Relaxed crystal structures

Zn2GaAsTe2 (Pmn21), relaxed in r2SCAN+rVV10:
{"group": "Pmn2_1", "cell": {"a": 4.172, "b": 12.695, "c": 5.915}, "sites": [["Ga", "2a", 0, 0.0677, 0], ["As", "2a", 0, 0.922, 0.7288], ["Zn", "2a", 0, 0.7678, 0.9697], ["Te", "2a", 0, 0.2411, 0.7411], ["Zn", "2a", 0, 0.4143, 0.9855], ["Te", "2a", 0, 0.5877, 0.7468]]}

ZnGaSbTe (Cm), relaxed in r2SCAN+rVV10:
{"group": "Cm", "cell": {"a": 18.796, "b": 4.303, "c": 8.637, "beta": 103.23}, "sites": [["Ga", "2a", 0, 0, 0.995], ["Sb", "2a", 0.5827, 0, 0.0488], ["Ga", "2a", 0.6656, 0, 0.8408], ["Sb", "2a", 0.2481, 0, 0.8802], ["Ga", "2a", 0.3335, 0, 0.6791], ["Sb", "2a", 0.9157, 0, 0.707], ["Zn", "2a", 0.0006, 0, 0.5081], ["Te", "2a", 0.5851, 0, 0.5426], ["Zn", "2a", 0.6684, 0, 0.3328], ["Te", "2a", 0.253, 0, 0.3803], ["Zn", "2a", 0.3337, 0, 0.1639], ["Te", "2a", 0.9188, 0, 0.2134]]}
